Relaxed crystal structures

Cu2Zn3S4 (P63/mmc), relaxed in r2SCAN+rVV10:
{"group": "P6_3/mmc", "cell": {"a": 3.931, "c": 23.908}, "sites": [["Cu", "4f", "1/3", "2/3", 0.0262], ["Zn", "2c", "1/3", "2/3", 0.25], ["Zn", "4f", "1/3", "2/3", 0.638], ["S", "2a", 0, 0, 0], ["S", "2d", "1/3", "2/3", 0.75], ["S", "4f", "1/3", "2/3", 0.1266]]}

Cu2Zn3S4 (P-4m2), relaxed in r2SCAN+rVV10:
{"group": "P-4m2", "cell": {"a": 3.787, "c": 11.033}, "sites": [["Cu", "1a", 0, 0, 0], ["Cu", "1b", 0.5, 0.5, 0], ["Zn", "2f", 0.5, 0.5, 0.2573], ["Zn", "1d", 0, 0, 0.5], ["S", "2g", 0, 0.5, 0.1298], ["S", "2g", 0, 0.5, 0.622]]}

Cu2Zn3S4 (P41212), relaxed in r2SCAN+rVV10:
{"group": "P4_12_12", "cell": {"a": 3.835, "c": 43.51}, "sites": [["Zn", "4a", -0.03, -0.03, 0], ["S", "8b", -0.0271, 0.4702, 0.0305], ["Zn", "8b", 0.4756, 0.4786, 0.0609], ["S", "8b", 0.4433, -0.029, 0.092], ["Cu", "8b", -0.0621, 0.1297, 0.1148]]}

Cu2Zn3S4 (Cm), relaxed in r2SCAN+rVV10:
{"group": "Cm", "cell": {"a": 6.626, "b": 3.852, "c": 13.16, "beta": 96.56}, "sites": [["S", "2a", 0, 0, 0], ["Zn", "2a", 0.6773, 0, 0.0556], ["S", "2a", 0.7257, 0, 0.2347], ["Zn", "2a", 0.4043, 0, 0.2911], ["S", "2a", 0.4413, 0, 0.4701], ["Zn", "2a", 0.1193, 0, 0.5287], ["S", "2a", 0.2192, 0, 0.7075], ["Cu", "2a", 0.5563, 0, 0.7201], ["Cu", "2a", 0.0523, 0, 0.8423]]}

Cu2Zn3S4 (Cmm2), relaxed in r2SCAN+rVV10:
{"group": "Cmm2", "cell": {"a": 7.568, "b": 8.207, "c": 5.287}, "sites": [["Cu", "4e", 0, 0.3583, 0], ["Zn", "2a", 0, 0, 0.1067], ["Zn", "4c", 0.25, 0.25, 0.6015], ["S", "4d", 0.2544, 0, 0.8454], ["S", "4e", 0, 0.2298, 0.3579]]}

Cu2Zn3S4 (C2), relaxed in r2SCAN+rVV10:
{"group": "C2", "cell": {"a": 5.457, "b": 5.475, "c": 85.668, "beta": 90.05}, "sites": [["S", "2a", 0, 0.03, 0], ["Cu", "4c", 0.1618, 0.6949, 0.0112], ["Cu", "4c", 0.2294, 0.127, 0.0219], ["S", "4c", 0.0653, 0.4648, 0.033], ["Cu", "4c", 0.7279, 0.3048, 0.044], ["Cu", "4c", 0.1595, 0.2368, 0.055], ["S", "4c", 0.0009, -0.1006, 0.066], ["Cu", "4c", 0.8366, 0.2324, 0.0774], ["Cu", "4c", 0.2717, 0.2951, 0.0876], ["S", "4c", -0.06, 0.4619, 0.0992], ["Cu", "4c", 0.7843, 0.1176, 0.1096], ["Cu", "4c", 0.8317, 0.696, 0.1203], ["S", "4c", 0.0082, 0.0123, 0.1323], ["Zn", "4c", 0.7469, 0.2437, 0.1479], ["S", "4c", -0.0056, 0.499, 0.1632], ["Zn", "4c", 0.2456, 0.25, 0.1785], ["S", "4c", -0.0039, -0.0004, 0.1938], ["Zn", "4c", 0.7462, 0.2496, 0.2091], ["S", "4c", -0.0036, 0.4996, 0.2244], ["Zn", "4c", 0.2466, 0.2496, 0.2397], ["S", "4c", -0.0032, -0.0003, 0.255], ["Zn", "4c", 0.747, 0.2496, 0.2704], ["S", "4c", -0.0029, 0.4997, 0.2857], ["Zn", "4c", 0.2473, 0.2497, 0.301], ["S", "4c", -0.0025, -0.0003, 0.3163], ["Zn", "4c", 0.7476, 0.2497, 0.3316], ["S", "4c", -0.0022, 0.4997, 0.3469], ["Zn", "4c", 0.248, 0.2497, 0.3622], ["S", "4c", -0.0019, -0.0002, 0.3775], ["Zn", "4c", 0.7483, 0.2498, 0.3928], ["S", "4c", -0.0015, 0.4999, 0.4081], ["Zn", "4c", 0.2487, 0.2499, 0.4234], ["S", "4c", -0.0011, 0, 0.4388], ["Zn", "4c", 0.7492, 0.25, 0.4541], ["S", "4c", -0.0005, 0.5, 0.4694], ["Zn", "4c", 0.2497, 0.25, 0.4847], ["S", "2b", 0, 0, 0.5]]}

Cu2S (Cmcm), no spin, relaxed in r2SCAN+rVV10:
{"group": "Cmcm", "cell": {"a": 3.905, "b": 6.917, "c": 7.016}, "sites": [["Cu", "4a", 0, 0, 0], ["Cu", "4c", 0, 0.4895, 0.25], ["S", "4c", 0, 0.8165, 0.25]]}

Cu2Zn3S4 (Cm), relaxed in r2SCAN+rVV10:
{"group": "Cm", "cell": {"a": 6.666, "b": 3.836, "c": 102.959, "beta": 90.17}, "sites": [["S", "2a", 0, 0, 0], ["Zn", "2a", 0.3346, 0, 0.0072], ["S", "2a", 0.3265, 0, 0.0298], ["Zn", "2a", 0.6597, 0, 0.037], ["S", "2a", 0.6607, 0, 0.0597], ["Zn", "2a", -0.0061, 0, 0.0669], ["S", "2a", -0.0053, 0, 0.0895], ["Zn", "2a", 0.3279, 0, 0.0968], ["S", "2a", 0.3286, 0, 0.1194], ["Zn", "2a", 0.6619, 0, 0.1266], ["S", "2a", 0.6626, 0, 0.1493], ["Zn", "2a", -0.0041, 0, 0.1565], ["S", "2a", -0.0034, 0, 0.1791], ["Zn", "2a", 0.3298, 0, 0.1864], ["S", "2a", 0.3306, 0, 0.209], ["Zn", "2a", 0.6638, 0, 0.2163], ["S", "2a", 0.6646, 0, 0.2389], ["Zn", "2a", -0.0022, 0, 0.2461], ["S", "2a", -0.0014, 0, 0.2688], ["Zn", "2a", 0.3318, 0, 0.276], ["S", "2a", 0.3325, 0, 0.2986], ["Zn", "2a", 0.6657, 0, 0.3059], ["S", "2a", 0.6665, 0, 0.3285], ["Zn", "2a", -0.0003, 0, 0.3358], ["S", "2a", 0.0003, 0, 0.3585], ["Zn", "2a", 0.6678, 0, 0.3657], ["S", "2a", 0.6691, 0, 0.3884], ["Zn", "2a", 0.3365, 0, 0.3956], ["S", "2a", 0.3378, 0, 0.4182], ["Zn", "2a", 0.0053, 0, 0.4255], ["S", "2a", 0.0066, 0, 0.4481], ["Zn", "2a", 0.674, 0, 0.4553], ["S", "2a", 0.6753, 0, 0.478], ["Zn", "2a", 0.3427, 0, 0.4852], ["S", "2a", 0.344, 0, 0.5078], ["Zn", "2a", 0.0114, 0, 0.5151], ["S", "2a", 0.0127, 0, 0.5377], ["Zn", "2a", 0.6801, 0, 0.5449], ["S", "2a", 0.6813, 0, 0.5676], ["Zn", "2a", 0.3487, 0, 0.5748], ["S", "2a", 0.35, 0, 0.5974], ["Zn", "2a", 0.0174, 0, 0.6047], ["S", "2a", 0.0186, 0, 0.6273], ["Zn", "2a", 0.686, 0, 0.6345], ["S", "2a", 0.6874, 0, 0.6572], ["Zn", "2a", 0.3548, 0, 0.6644], ["S", "2a", 0.3533, 0, 0.6871], ["Zn", "2a", 0.0195, 0, 0.6945], ["S", "2a", 0.0841, 0, 0.7171], ["Cu", "2a", 0.4165, 0, 0.7192], ["Cu", "2a", 0.8895, 0, 0.7345], ["S", "2a", 0.7167, 0, 0.7523], ["Cu", "2a", 0.3861, 0, 0.752], ["Cu", "2a", 0.9022, 0, 0.7697], ["S", "2a", 0.0848, 0, 0.7872], ["Cu", "2a", 0.4156, 0, 0.7872], ["Cu", "2a", 0.9041, 0, 0.8047], ["S", "2a", 0.7229, 0, 0.8222], ["Cu", "2a", 0.3921, 0, 0.8222], ["Cu", "2a", 0.9053, 0, 0.8397], ["S", "2a", 0.0877, 0, 0.8573], ["Cu", "2a", 0.4185, 0, 0.8572], ["Cu", "2a", 0.9063, 0, 0.8747], ["S", "2a", 0.7262, 0, 0.8923], ["Cu", "2a", 0.3954, 0, 0.8923], ["Cu", "2a", 0.9096, 0, 0.9098], ["S", "2a", 0.0914, 0, 0.9273], ["Cu", "2a", 0.4222, 0, 0.9273], ["Cu", "2a", 0.9104, 0, 0.9448], ["S", "2a", 0.7305, 0, 0.9624], ["Cu", "2a", 0.3996, 0, 0.9622], ["Cu", "2a", 0.9038, 0, 0.9801]]}

Cu2S (P6122), no spin, relaxed in r2SCAN+rVV10:
{"group": "P6_122", "cell": {"a": 3.957, "c": 20.964}, "sites": [["S", "6b", 0.3667, 0.7334, 0.25], ["Cu", "6b", 0.0188, 0.0376, 0.25], ["Cu", "6a", 0.49, 0, 0]]}

Cu2Zn3S4 (P21), relaxed in r2SCAN+rVV10:
{"group": "P2_1", "cell": {"a": 3.861, "b": 5.32, "c": 31.275, "beta": 91.94}, "sites": [["Cu", "2a", 0.1256, 0, 0.4273], ["Cu", "2a", 0.1384, 0.6418, 0.5048], ["Cu", "2a", 0.3616, 0.4575, 0.3929], ["Cu", "2a", 0.3704, 0.2279, 0.5449], ["Zn", "2a", 0.1655, 0.4638, 0.6689], ["Zn", "2a", 0.1921, 0.4528, 0.788], ["Zn", "2a", 0.2251, 0.4523, 0.9091], ["Zn", "2a", 0.2583, 0.4522, 0.0305], ["Zn", "2a", 0.2916, 0.452, 0.152], ["Zn", "2a", 0.3256, 0.4524, 0.274], ["S", "2a", 0.1296, 0.1962, 0.6089], ["S", "2a", 0.175, 0.1984, 0.7275], ["S", "2a", 0.2085, 0.1989, 0.8484], ["S", "2a", 0.2417, 0.199, 0.9697], ["S", "2a", 0.275, 0.1992, 0.0912], ["S", "2a", 0.3082, 0.1996, 0.2129], ["S", "2a", 0.3406, 0.2033, 0.3353], ["S", "2a", 0.354, 0.3, 0.4673]]}

Cu2Zn3S4 (P3m1), no spin, relaxed in r2SCAN+rVV10:
{"group": "P3m1", "cell": {"a": 3.824, "c": 101.247}, "sites": [["S", "1c", "2/3", "1/3", 0], ["Zn", "1a", 0, 0, 0.0074], ["S", "1a", 0, 0, 0.0305], ["Zn", "1b", "1/3", "2/3", 0.0379], ["S", "1b", "1/3", "2/3", 0.0609], ["Zn", "1c", "2/3", "1/3", 0.0683], ["S", "1c", "2/3", "1/3", 0.0914], ["Zn", "1a", 0, 0, 0.0988], ["S", "1a", 0, 0, 0.1219], ["Zn", "1b", "1/3", "2/3", 0.1292], ["S", "1b", "1/3", "2/3", 0.1523], ["Zn", "1c", "2/3", "1/3", 0.1597], ["S", "1c", "2/3", "1/3", 0.1828], ["Zn", "1a", 0, 0, 0.1902], ["S", "1a", 0, 0, 0.2132], ["Zn", "1b", "1/3", "2/3", 0.2206], ["S", "1b", "1/3", "2/3", 0.2437], ["Zn", "1c", "2/3", "1/3", 0.2511], ["S", "1c", "2/3", "1/3", 0.2741], ["Zn", "1a", 0, 0, 0.2815], ["S", "1a", 0, 0, 0.3046], ["Zn", "1b", "1/3", "2/3", 0.312], ["S", "1b", "1/3", "2/3", 0.3351], ["Zn", "1c", "2/3", "1/3", 0.3424], ["S", "1c", "2/3", "1/3", 0.3655], ["Zn", "1a", 0, 0, 0.3729], ["S", "1a", 0, 0, 0.396], ["Zn", "1b", "1/3", "2/3", 0.4033], ["S", "1b", "1/3", "2/3", 0.4264], ["Zn", "1c", "2/3", "1/3", 0.4338], ["S", "1c", "2/3", "1/3", 0.4569], ["Zn", "1a", 0, 0, 0.4643], ["S", "1a", 0, 0, 0.4873], ["Zn", "1b", "1/3", "2/3", 0.4947], ["S", "1b", "1/3", "2/3", 0.5178], ["Zn", "1c", "2/3", "1/3", 0.5252], ["S", "1c", "2/3", "1/3", 0.5482], ["Zn", "1a", 0, 0, 0.5556], ["S", "1a", 0, 0, 0.5787], ["Zn", "1b", "1/3", "2/3", 0.5861], ["S", "1b", "1/3", "2/3", 0.6091], ["Zn", "1c", "2/3", "1/3", 0.6165], ["S", "1c", "2/3", "1/3", 0.6396], ["Zn", "1a", 0, 0, 0.647], ["S", "1a", 0, 0, 0.6701], ["Zn", "1b", "1/3", "2/3", 0.6774], ["S", "1b", "1/3", "2/3", 0.7005], ["Zn", "1c", "2/3", "1/3", 0.7079], ["S", "1c", "2/3", "1/3", 0.7311], ["Cu", "1a", 0, 0, 0.735], ["Cu", "1b", "1/3", "2/3", 0.7459], ["Cu", "1a", 0, 0, 0.7614], ["S", "1b", "1/3", "2/3", 0.7676], ["Cu", "1c", "2/3", "1/3", 0.7771], ["S", "1c", "2/3", "1/3", 0.7989], ["Cu", "1a", 0, 0, 0.8012], ["Cu", "1b", "1/3", "2/3", 0.8128], ["Cu", "1a", 0, 0, 0.8284], ["S", "1b", "1/3", "2/3", 0.8346], ["Cu", "1c", "2/3", "1/3", 0.844], ["S", "1c", "2/3", "1/3", 0.8659], ["Cu", "1a", 0, 0, 0.8681], ["Cu", "1b", "1/3", "2/3", 0.8797], ["Cu", "1a", 0, 0, 0.8953], ["S", "1b", "1/3", "2/3", 0.9015], ["Cu", "1c", "2/3", "1/3", 0.9109], ["S", "1c", "2/3", "1/3", 0.9328], ["Cu", "1a", 0, 0, 0.9353], ["Cu", "1b", "1/3", "2/3", 0.9467], ["Cu", "1a", 0, 0, 0.9628], ["S", "1b", "1/3", "2/3", 0.9685], ["Cu", "1c", "2/3", "1/3", 0.9782]]}
